Relaxed structures from a DFT study of an O vacancy near the interface of monoclinic HfO2(001) on amorphous SiO2

They can include metastable forms and reference structures, such as a clean host or a free molecule. Learned potentials proposed many of the starting structures, and made any amorphous part.

A periodic cell (Hf50O177Si39, charge -1, net moment 1 μB), relaxed in r2SCAN:
266
Lattice="11.4649 0 0 0.1224 11.5557 0 0 0 26.6217" pbc="T T T"
O 10.502 1.829 0.105
O 0.536 4.078 0.054
O 2.881 8.64 0.093
O 7.938 8.835 0.113
O 3.456 11.316 0.087
O 1.166 6.73 0.195
O 6.155 4.161 0.294
O 2.778 2.293 0.502
O 9.648 5.295 0.531
O 0.589 9.31 0.515
O 7.456 0.246 0.618
Hf 5.679 11.405 0.705
O 5.452 7.01 0.764
Hf 3.541 6.777 0.973
Hf 9.996 9.015 0.986
Hf 0.785 2.23 1.232
Hf 7.759 4.487 1.242
Hf 9.125 0.784 1.408
Hf 4.733 3.19 1.39
Hf 0.138 5.581 1.592
Hf 2.413 10.095 1.56
O 3.613 4.888 1.746
Hf 6.825 7.981 1.687
O 1.207 0.317 1.783
O 8.315 2.684 1.797
O 5.861 9.725 1.886
O 10.636 7.352 1.997
O 5.478 1.44 2.352
O 10.137 10.685 2.395
O 0.92 3.769 2.547
O 7.753 6.159 2.461
O 3.298 8.354 2.565
O 10.82 1.742 2.74
O 8.62 8.664 2.722
O 6.298 4.014 2.816
O 1.695 6.275 2.808
O 3.869 10.967 2.775
O 3.547 2.847 3.231
O 10.343 5.117 3.236
O 8.148 0.557 3.28
O 1.257 9.736 3.276
O 5.897 7.579 3.499
Hf 0.223 0.006 3.671
Hf 7.149 2.292 3.692
Hf 2.623 4.615 3.709
Hf 9.503 6.971 3.722
Hf 4.845 9.352 3.757
Hf 3.974 1.051 4.045
Hf 1.779 7.932 4.142
Hf 8.675 10.301 4.107
Hf 10.869 3.345 4.169
Hf 6.328 5.683 4.18
O 1.948 0.762 4.437
O 6.662 10.031 4.448
O 8.861 3.039 4.493
O 4.33 5.387 4.463
O 11.237 7.559 4.558
O 5.87 1.315 5.021
O 10.563 10.547 5.044
O 1.322 3.63 5.106
O 8.234 5.927 5.114
O 3.656 8.248 5.152
O 11.162 1.464 5.335
O 6.609 3.779 5.379
O 2.071 6.074 5.405
O 8.957 8.387 5.372
O 4.386 10.724 5.351
O 3.604 2.044 5.913
O 1.373 8.967 5.936
O 8.288 11.293 5.918
O 10.502 4.372 5.961
O 5.967 6.584 6.048
Hf 1.601 1.732 6.329
Hf 6.293 10.961 6.306
Hf 8.485 4.04 6.355
Hf 3.933 6.354 6.379
Hf 10.855 8.619 6.36
Hf 9.928 0.397 6.73
Hf 5.325 2.748 6.726
Hf 0.78 5.052 6.799
Hf 7.711 7.34 6.796
Hf 3.124 9.645 6.759
O 8.954 2.219 7.115
O 4.375 4.536 7.133
O 6.724 9.12 7.094
O 2.198 11.454 7.09
O 11.323 6.847 7.229
O 6.208 1.045 7.635
O 10.867 10.248 7.65
O 1.69 3.363 7.716
O 4.024 7.945 7.748
O 8.584 5.636 7.767
O 0.067 1.284 7.924
O 4.783 10.507 7.939
O 7.016 3.623 7.99
O 2.449 5.925 8.031
O 9.353 8.17 8.034
O 8.81 0.067 8.511
O 2.078 9.331 8.543
O 4.296 2.444 8.555
O 11.175 4.691 8.621
O 6.676 7.025 8.675
Hf 7.906 1.858 8.901
Hf 5.678 8.804 8.947
Hf 1.219 11.184 8.949
Hf 3.33 4.222 8.982
Hf 10.241 6.491 9.069
Hf 4.626 0.583 9.29
Hf 9.412 9.83 9.348
Hf 0.213 2.851 9.367
Hf 7.106 5.197 9.436
Hf 2.495 7.556 9.452
O 7.41 9.508 9.727
O 9.646 2.427 9.85
O 5.102 4.905 9.856
O 0.529 7.097 9.912
O 6.56 0.837 10.232
O 11.27 10.152 10.207
O 2.046 3.223 10.331
O 8.968 5.375 10.405
O 4.433 7.734 10.363
O 7.335 3.283 10.524
O 5.159 10.233 10.508
O 0.462 1 10.559
O 2.833 5.629 10.636
O 9.694 7.904 10.727
O 4.282 1.566 11.062
O 2.075 8.817 11.119
O 8.963 10.962 11.121
O 11.262 3.869 11.258
Hf 2.308 1.196 11.505
O 6.719 6.123 11.514
Hf 9.233 3.603 11.572
Hf 4.706 5.958 11.613
Hf 7.064 10.439 11.596
Hf 0.105 8.24 11.71
Hf 6.121 2.179 11.768
Hf 10.752 11.509 11.823
Hf 3.788 9.565 11.856
Hf 1.561 4.596 12.033
O 4.992 3.837 12.447
Hf 8.419 7.014 12.369
O 7.565 8.756 12.391
O 3.042 11.21 12.493
O 1.445 6.868 12.585
O 10.977 9.81 12.723
O 9.629 1.658 12.776
O 7.206 0.658 12.861
O 2.533 2.902 12.854
O 7.583 3.065 13.032
O 3.979 7.79 12.962
O 9.357 4.901 13.095
O 5.466 10.495 13.078
O 0.648 0.652 13.157
O 10.475 7.046 13.181
O 3.328 5.441 13.261
Si 4 3.09 13.521
O 4.777 1.586 13.608
Si 8.238 1.703 13.622
Si 2.727 6.924 13.567
O 0.487 4.76 13.675
Si 10.591 5.554 13.936
Si 5.017 0.028 14.227
O 1.583 9.824 14.272
O 8.059 6.895 14.358
Si 0.819 11.292 14.47
O 3.915 3.546 15.028
O 2.312 7.411 15.064
O 3.947 10.995 15.115
O 10.785 11.023 15.086
O 8.202 1.673 15.251
O 6.135 0.238 15.373
O 10.397 5.365 15.543
Si 1.591 8.788 15.529
O 8.937 9.107 15.527
O 1.532 0.417 15.709
Si 8.213 7.652 15.75
O 11.502 8.61 15.927
Si 10.334 9.75 15.99
Si 6.891 1.378 16.209
Si 2.893 11.106 16.312
O 6.002 2.734 16.427
O 6.756 7.843 16.409
Si 4.612 3.582 16.465
O 2.401 9.592 16.699
O 4.789 5.153 16.791
O 9.028 6.906 16.977
Si 10.246 5.853 17.069
O 3.523 2.958 17.478
O 10.21 10.265 17.504
O 3.398 0.302 17.59
O 0.148 6.563 17.572
O 7.215 0.776 17.679
O 4.564 7.711 17.659
Si 6.077 8.316 17.776
Si 4.199 6.147 17.928
O 6.316 9.902 17.86
O 2.619 5.982 18.116
O 10 4.693 18.225
Si 3.071 1.695 18.358
O 1.495 1.731 18.686
Si 7.03 11.088 18.698
Si 1.201 6.361 18.769
Si 10.055 10.57 19.064
O 6.649 7.701 19.182
O 4.963 5.673 19.273
O 10.744 0.364 19.412
O 8.46 10.693 19.375
O 1.336 7.712 19.63
O 3.97 1.759 19.685
Si 10.702 4.381 19.684
O 0.655 5.169 19.718
Si 0.374 1.469 19.83
O 5.94 11.404 19.849
O 10.744 9.381 19.933
O 10.993 2.828 19.981
Si 6.139 6.443 20.06
O 7.383 5.463 20.324
O 1.818 10.129 20.444
Si 0.731 8.915 20.494
Si 4.814 0.805 20.67
O 9.797 4.87 20.939
O 1.171 1.005 21.187
O 3.673 0.005 21.539
O 5.833 1.725 21.507
O 5.474 6.837 21.497
Si 8.327 5.022 21.56
Si 2.191 11.246 21.575
O 5.219 4.206 21.981
O 0.566 8.475 22.049
O 7.746 3.6 22.147
Si 6.242 3.01 22.373
Si 5.033 5.708 22.573
O 8.293 6.195 22.702
O 1.713 10.616 23.014
O 3.541 5.841 23.113
Si 0.751 9.334 23.409
O 6.058 2.482 23.9
O 6.002 5.821 23.864
O 10.773 9.807 23.939
Si 7.39 6.603 24.007
O 10.126 0.694 24.329
O 7.104 8.165 24.264
O 11.25 2.972 24.417
O 1.702 4.689 24.358
O 8.278 10.402 24.496
O 3.533 1.425 24.584
Si 3.213 5.181 24.569
O 1.343 8.412 24.595
O 10.699 5.486 24.756
Si 9.806 10.756 24.802
Si 4.806 2.43 24.904
O 4.132 3.888 24.924
Si 0.331 4.352 25.069
Si 11.098 1.597 25.208
O 8.142 6.021 25.323
Si 7.268 9.413 25.306
O 1.13 1.039 25.656
O 3.45 6.223 25.719
O 5.937 10.202 25.72
Si 9.688 6.212 25.785
Si 2.761 1.082 25.975
O 10.139 7.724 25.997
Si 1.382 8.216 26.197
O 5.219 1.83 26.368
O 9.978 10.756 26.417

A periodic cell (Hf50O177Si39, charge -2), relaxed in r2SCAN:
266
Lattice="11.4649 0 0 0.1224 11.5557 0 0 0 26.6217" pbc="T T T"
O 10.511 1.835 0.12
O 0.544 4.084 0.065
O 2.883 8.64 0.099
O 7.942 8.836 0.119
O 3.46 11.316 0.089
O 1.157 6.737 0.189
O 6.17 4.161 0.295
O 2.778 2.295 0.503
O 9.658 5.301 0.535
O 0.593 9.319 0.521
O 7.461 0.25 0.626
Hf 5.683 11.409 0.722
O 5.446 7.011 0.786
Hf 3.533 6.78 1
Hf 10.001 9.021 0.999
Hf 0.792 2.233 1.249
Hf 7.77 4.489 1.25
Hf 9.13 0.785 1.423
Hf 4.746 3.193 1.398
Hf 0.145 5.587 1.603
Hf 2.421 10.098 1.57
O 3.621 4.882 1.747
Hf 6.83 7.98 1.697
O 1.218 0.323 1.793
O 8.329 2.688 1.801
O 5.87 9.726 1.889
O 10.641 7.355 1.998
O 5.488 1.442 2.35
O 10.147 10.687 2.402
O 7.762 6.16 2.464
O 0.93 3.773 2.557
O 3.308 8.363 2.568
O 8.627 8.668 2.725
O 10.832 1.743 2.757
O 6.307 4.013 2.816
O 1.719 6.283 2.796
O 3.884 10.973 2.772
O 3.556 2.846 3.236
O 10.357 5.121 3.243
O 8.159 0.562 3.287
O 1.268 9.741 3.283
O 5.913 7.587 3.51
Hf 0.234 0.01 3.691
Hf 7.162 2.298 3.705
Hf 2.632 4.616 3.719
Hf 9.511 6.977 3.734
Hf 4.858 9.358 3.767
Hf 3.984 1.053 4.058
Hf 8.688 10.304 4.125
Hf 10.884 3.349 4.19
Hf 6.339 5.684 4.192
Hf 1.788 7.935 4.155
O 6.674 10.044 4.448
O 1.96 0.751 4.454
O 8.875 3.038 4.499
O 4.339 5.392 4.454
O 11.246 7.567 4.555
O 5.881 1.32 5.018
O 1.339 3.632 5.115
O 8.247 5.931 5.115
O 3.664 8.256 5.143
O 10.58 10.552 5.052
O 11.181 1.469 5.361
O 6.623 3.782 5.376
O 2.077 6.079 5.397
O 8.967 8.394 5.369
O 4.399 10.73 5.351
O 3.614 2.037 5.918
O 8.308 11.293 5.93
O 10.514 4.373 5.966
O 5.972 6.575 6.049
O 1.382 8.964 5.953
Hf 6.308 10.962 6.321
Hf 1.616 1.717 6.359
Hf 8.497 4.035 6.37
Hf 3.937 6.354 6.384
Hf 10.857 8.622 6.375
Hf 5.336 2.752 6.736
Hf 9.948 0.395 6.769
Hf 0.793 5.054 6.817
Hf 7.715 7.343 6.809
Hf 3.134 9.655 6.764
O 8.978 2.222 7.128
O 4.37 4.532 7.12
O 6.727 9.118 7.085
O 2.225 11.459 7.129
O 11.327 6.844 7.222
O 6.22 1.048 7.627
O 1.689 3.351 7.728
O 4.026 7.952 7.72
O 10.856 10.236 7.656
O 8.593 5.628 7.767
O 4.795 10.509 7.935
O 0.125 1.256 7.97
O 7.022 3.62 7.982
O 2.458 5.92 8.024
O 9.352 8.163 8.031
O 8.813 0.071 8.523
O 4.314 2.453 8.555
O 11.183 4.688 8.62
O 2.13 9.356 8.575
O 6.694 7.031 8.663
Hf 7.899 1.861 8.918
Hf 3.338 4.223 8.996
Hf 5.662 8.798 8.958
Hf 10.243 6.488 9.074
Hf 1.302 11.172 9.057
Hf 4.601 0.582 9.296
Hf 0.225 2.85 9.396
Hf 7.112 5.201 9.444
Hf 9.403 9.828 9.365
Hf 2.511 7.557 9.479
O 7.382 9.515 9.728
O 9.649 2.439 9.844
O 5.108 4.923 9.818
O 0.532 7.09 9.895
O 6.549 0.846 10.222
O 11.274 10.139 10.201
O 4.457 7.676 10.289
O 2.065 3.208 10.354
O 8.983 5.373 10.408
O 7.341 3.293 10.518
O 5.085 10.233 10.51
O 0.448 1.042 10.58
O 2.828 5.623 10.622
O 9.698 7.9 10.709
O 4.281 1.553 11.065
O 2.078 8.777 11.126
O 8.978 10.931 11.127
O 11.268 3.879 11.261
Hf 2.328 1.18 11.542
O 6.734 6.138 11.482
Hf 9.235 3.593 11.577
Hf 4.711 6.011 11.582
Hf 7.043 10.425 11.616
Hf 0.114 8.221 11.698
Hf 6.112 2.179 11.781
Hf 10.784 11.48 11.819
Hf 3.669 9.83 11.898
Hf 1.571 4.593 12.05
O 5.014 3.905 12.368
Hf 8.43 7.008 12.359
O 7.62 8.756 12.392
O 1.426 6.838 12.581
O 11.004 9.78 12.73
O 7.233 0.648 12.787
O 9.664 1.63 12.776
O 2.558 2.953 12.888
O 3.932 7.874 12.88
O 7.619 3.044 13.017
O 3.393 11.521 13.006
O 0.723 0.604 13.133
O 9.355 4.894 13.098
O 5.498 10.455 13.054
O 3.365 5.489 13.221
O 10.472 7.034 13.17
Si 4.045 3.191 13.493
Si 2.745 6.965 13.512
O 4.861 1.738 13.595
Si 8.249 1.659 13.588
O 0.482 4.742 13.689
Si 10.591 5.547 13.931
Si 4.721 0.018 14.084
O 1.641 9.785 14.237
O 8.049 6.894 14.353
Si 0.895 11.264 14.459
O 3.996 3.713 14.987
O 2.332 7.38 15.036
O 10.856 11.005 15.081
O 5.963 0.307 15.203
O 8.177 1.584 15.209
O 4.029 10.759 15.278
O 10.387 5.377 15.542
Si 1.573 8.732 15.491
O 8.912 9.13 15.512
O 1.621 0.37 15.693
Si 8.19 7.669 15.732
O 11.464 8.536 15.795
Si 10.347 9.72 15.937
Si 6.797 1.317 16.084
O 6.018 2.728 16.404
Si 4.627 3.556 16.441
O 6.732 7.841 16.398
Si 2.903 10.986 16.367
O 2.273 9.515 16.74
O 4.809 5.081 16.934
O 9.006 6.931 16.966
Si 10.217 5.872 17.058
O 3.487 2.825 17.328
O 10.28 10.185 17.476
O 7.147 0.7 17.554
O 0.109 6.588 17.586
O 3.319 0.18 17.693
O 4.526 7.665 17.653
Si 6.031 8.286 17.759
O 6.22 9.872 17.871
Si 4.158 6.115 17.983
O 2.572 5.949 18.121
O 9.962 4.706 18.21
Si 3.032 1.649 18.314
Si 6.987 11.074 18.626
O 1.458 1.754 18.656
Si 1.163 6.353 18.774
Si 10.041 10.543 19.011
O 6.615 7.679 19.17
O 8.436 10.669 19.273
O 10.714 0.35 19.36
O 4.859 5.719 19.388
O 3.946 1.798 19.633
Si 10.659 4.373 19.663
O 0.613 5.155 19.715
O 1.307 7.692 19.652
Si 0.334 1.463 19.785
O 5.947 11.455 19.811
O 10.938 2.814 19.949
O 10.71 9.38 19.94
Si 6.101 6.461 20.093
O 7.336 5.461 20.332
O 1.79 10.119 20.424
Si 0.699 8.911 20.492
Si 4.79 0.836 20.613
O 9.759 4.861 20.924
O 1.129 0.998 21.146
O 3.646 0.023 21.474
O 5.779 1.758 21.485
Si 2.168 11.251 21.535
Si 8.295 5.018 21.555
O 5.501 6.877 21.555
O 5.205 4.236 22.006
O 7.723 3.594 22.143
O 0.546 8.485 22.055
Si 6.213 3.019 22.369
Si 5.035 5.736 22.609
O 8.278 6.187 22.702
O 1.712 10.629 22.987
O 3.541 5.873 23.141
Si 0.751 9.352 23.406
O 6.045 2.471 23.891
O 6.001 5.827 23.903
O 10.779 9.831 23.944
Si 7.394 6.607 24.017
O 10.117 0.709 24.345
O 7.112 8.17 24.269
O 11.252 2.977 24.431
O 1.707 4.686 24.364
O 8.28 10.407 24.504
O 3.527 1.429 24.588
Si 3.214 5.188 24.587
O 1.349 8.438 24.596
O 10.71 5.494 24.762
Si 9.806 10.768 24.814
Si 4.802 2.43 24.907
O 4.138 3.893 24.922
Si 0.337 4.357 25.082
Si 11.101 1.602 25.222
O 8.156 6.027 25.326
Si 7.271 9.418 25.317
O 1.13 1.031 25.655
O 3.446 6.219 25.745
O 5.941 10.207 25.727
Si 9.7 6.222 25.792
Si 2.76 1.082 25.982
O 10.144 7.737 25.996
Si 1.383 8.226 26.2
O 5.222 1.834 26.369
O 9.981 10.762 26.426

A periodic cell (Hf50O177Si39, charge -1, net moment 1 μB), relaxed in r2SCAN:
266
Lattice="11.4649 0 0 0.1224 11.5557 0 0 0 26.6217" pbc="T T T"
O 10.506 1.839 0.12
O 0.544 4.085 0.062
O 2.885 8.641 0.098
O 7.943 8.839 0.121
O 3.456 11.318 0.092
O 1.163 6.74 0.195
O 6.162 4.16 0.299
O 2.78 2.296 0.505
O 9.658 5.302 0.541
O 0.594 9.32 0.515
O 7.459 0.256 0.625
Hf 5.684 11.408 0.705
O 5.452 7.012 0.78
Hf 3.54 6.78 0.985
Hf 10.002 9.021 0.991
Hf 0.791 2.236 1.241
Hf 7.766 4.493 1.245
Hf 9.13 0.788 1.415
Hf 4.737 3.19 1.389
Hf 0.144 5.589 1.596
Hf 2.418 10.098 1.563
Hf 6.83 7.985 1.691
O 1.215 0.324 1.794
O 8.324 2.692 1.807
O 3.621 4.888 1.754
O 5.867 9.729 1.892
O 10.643 7.359 2.006
O 5.484 1.447 2.356
O 10.144 10.691 2.405
O 7.76 6.164 2.466
O 0.925 3.777 2.554
O 3.304 8.364 2.571
O 8.626 8.671 2.727
O 10.831 1.746 2.758
O 6.305 4.019 2.821
O 1.71 6.283 2.808
O 3.875 10.97 2.78
O 3.541 2.843 3.228
O 10.352 5.123 3.246
O 8.154 0.563 3.287
O 1.258 9.737 3.276
O 5.907 7.586 3.509
Hf 0.23 0.007 3.679
Hf 7.157 2.3 3.697
Hf 2.631 4.617 3.71
Hf 9.511 6.978 3.728
Hf 4.854 9.357 3.762
Hf 3.985 1.055 4.045
Hf 1.788 7.939 4.146
Hf 8.685 10.306 4.112
Hf 10.878 3.354 4.178
Hf 6.335 5.686 4.185
O 1.957 0.744 4.459
O 8.872 3.036 4.507
O 4.336 5.388 4.468
O 6.672 10.041 4.453
O 11.247 7.568 4.566
O 5.877 1.319 5.025
O 1.331 3.633 5.113
O 8.24 5.93 5.119
O 10.571 10.554 5.053
O 3.661 8.253 5.152
O 11.178 1.47 5.363
O 6.618 3.779 5.383
O 2.074 6.081 5.408
O 8.966 8.393 5.373
O 4.396 10.728 5.359
O 3.608 2.056 5.901
O 1.382 8.992 5.941
O 8.304 11.3 5.93
O 10.512 4.38 5.97
O 5.969 6.579 6.054
Hf 1.614 1.729 6.332
Hf 6.306 10.958 6.314
Hf 8.494 4.042 6.363
Hf 3.937 6.351 6.383
Hf 10.861 8.627 6.365
Hf 9.939 0.402 6.749
Hf 5.331 2.746 6.726
Hf 0.789 5.062 6.805
Hf 7.714 7.342 6.799
Hf 3.134 9.656 6.761
O 8.991 2.232 7.141
O 4.371 4.526 7.134
O 6.724 9.116 7.091
O 11.331 6.854 7.231
O 2.251 11.487 7.16
O 6.219 1.046 7.638
O 1.672 3.351 7.726
O 4.014 7.957 7.734
O 10.888 10.259 7.657
O 8.592 5.636 7.772
O 4.798 10.505 7.946
O 0.133 1.265 7.977
O 7.022 3.616 7.988
O 2.459 5.92 8.033
O 9.356 8.178 8.028
O 8.815 0.069 8.516
O 4.272 2.416 8.541
O 11.178 4.697 8.63
O 2.081 9.335 8.552
O 6.688 7.027 8.669
Hf 7.91 1.863 8.914
Hf 3.333 4.21 8.988
Hf 5.665 8.791 8.957
Hf 1.225 11.142 8.998
Hf 10.241 6.502 9.074
Hf 4.658 0.577 9.294
Hf 0.197 2.874 9.394
Hf 7.116 5.199 9.441
Hf 9.39 9.827 9.358
Hf 2.506 7.555 9.473
O 7.383 9.515 9.73
O 5.108 4.902 9.825
O 9.659 2.412 9.872
O 0.535 7.098 9.907
O 6.555 0.841 10.222
O 11.268 10.137 10.197
O 2.057 3.164 10.339
O 4.441 7.685 10.311
O 8.987 5.367 10.409
O 7.349 3.285 10.523
O 5.1 10.226 10.521
O 0.505 0.999 10.556
O 2.825 5.602 10.614
O 9.699 7.904 10.707
O 4.286 1.561 11.055
O 2.078 8.835 11.126
O 8.973 10.944 11.117
O 11.273 3.863 11.268
O 6.734 6.132 11.485
Hf 2.336 1.194 11.576
Hf 9.23 3.6 11.591
Hf 4.716 5.986 11.578
Hf 7.052 10.423 11.623
Hf 0.111 8.234 11.702
Hf 6.119 2.181 11.787
Hf 10.764 11.504 11.81
Hf 3.713 9.765 11.918
Hf 1.571 4.598 12.046
O 5.02 3.896 12.388
Hf 8.431 7.005 12.371
O 7.626 8.755 12.39
O 1.446 6.853 12.553
O 10.982 9.809 12.711
O 7.233 0.654 12.79
O 9.665 1.629 12.79
O 2.563 2.95 12.878
O 3.94 7.879 12.908
O 7.623 3.048 13.025
O 3.398 11.486 12.954
O 0.741 0.587 13.107
O 9.371 4.901 13.103
O 5.515 10.438 13.068
O 3.365 5.49 13.216
O 10.483 7.046 13.168
Si 4.047 3.181 13.507
Si 2.741 6.963 13.52
O 4.845 1.717 13.59
Si 8.248 1.662 13.605
O 0.497 4.767 13.682
Si 10.601 5.563 13.942
Si 4.743 0.008 14.092
O 1.626 9.772 14.223
O 8.061 6.899 14.354
Si 0.886 11.253 14.448
O 3.973 3.692 14.997
O 2.311 7.373 15.035
O 10.845 11.009 15.059
O 5.971 0.301 15.209
O 8.173 1.585 15.221
O 4.012 10.766 15.254
O 10.402 5.388 15.546
Si 1.562 8.732 15.493
O 8.905 9.139 15.511
O 1.614 0.37 15.671
Si 8.193 7.674 15.74
O 11.453 8.549 15.798
Si 10.337 9.735 15.94
Si 6.793 1.316 16.102
O 6.006 2.726 16.397
O 6.732 7.834 16.395
Si 2.897 10.994 16.358
Si 4.618 3.558 16.453
O 2.274 9.522 16.727
O 4.807 5.091 16.916
O 9.017 6.939 16.965
Si 10.229 5.881 17.068
O 3.484 2.84 17.351
O 10.277 10.22 17.469
O 7.137 0.704 17.569
O 0.121 6.599 17.589
O 3.326 0.193 17.67
O 4.529 7.668 17.651
Si 6.035 8.285 17.761
O 6.229 9.871 17.861
Si 4.163 6.117 17.981
O 2.578 5.95 18.119
O 9.972 4.713 18.213
Si 3.034 1.648 18.324
Si 6.986 11.067 18.637
O 1.46 1.737 18.662
Si 1.173 6.358 18.78
Si 10.043 10.548 19.015
O 6.621 7.678 19.168
O 8.438 10.665 19.276
O 10.711 0.353 19.379
O 4.875 5.71 19.375
O 3.952 1.782 19.638
Si 10.668 4.377 19.669
O 0.621 5.161 19.718
O 1.324 7.698 19.654
Si 0.336 1.463 19.798
O 5.942 11.433 19.82
O 10.717 9.373 19.92
O 10.947 2.818 19.95
Si 6.11 6.456 20.09
O 7.347 5.46 20.333
O 1.79 10.127 20.429
Si 0.704 8.915 20.49
Si 4.793 0.824 20.624
O 9.768 4.863 20.928
O 1.133 1.003 21.159
O 3.648 0.021 21.49
O 5.791 1.748 21.485
O 5.504 6.87 21.549
Si 2.169 11.254 21.545
Si 8.303 5.014 21.558
O 5.211 4.228 22.002
O 7.73 3.589 22.143
O 0.539 8.49 22.052
Si 6.221 3.013 22.365
Si 5.038 5.728 22.602
O 8.283 6.179 22.71
O 1.709 10.629 22.995
O 3.543 5.863 23.134
Si 0.75 9.349 23.405
O 6.047 2.468 23.89
O 5.999 5.822 23.902
Si 7.392 6.598 24.018
O 10.78 9.824 23.956
O 10.117 0.708 24.344
O 7.115 8.163 24.271
O 11.248 2.98 24.428
O 1.707 4.685 24.363
O 8.279 10.408 24.506
O 3.526 1.425 24.587
Si 3.216 5.182 24.579
O 1.349 8.429 24.593
O 10.708 5.496 24.765
Si 9.805 10.768 24.814
Si 4.803 2.426 24.9
O 4.136 3.887 24.928
Si 0.336 4.358 25.077
Si 11.097 1.606 25.219
O 8.149 6.022 25.336
Si 7.273 9.413 25.311
O 1.127 1.042 25.666
O 3.448 6.214 25.739
O 5.941 10.2 25.727
Si 9.696 6.218 25.793
Si 2.759 1.084 25.979
O 10.143 7.732 26.004
Si 1.385 8.225 26.194
O 5.22 1.829 26.367
O 9.977 10.767 26.43
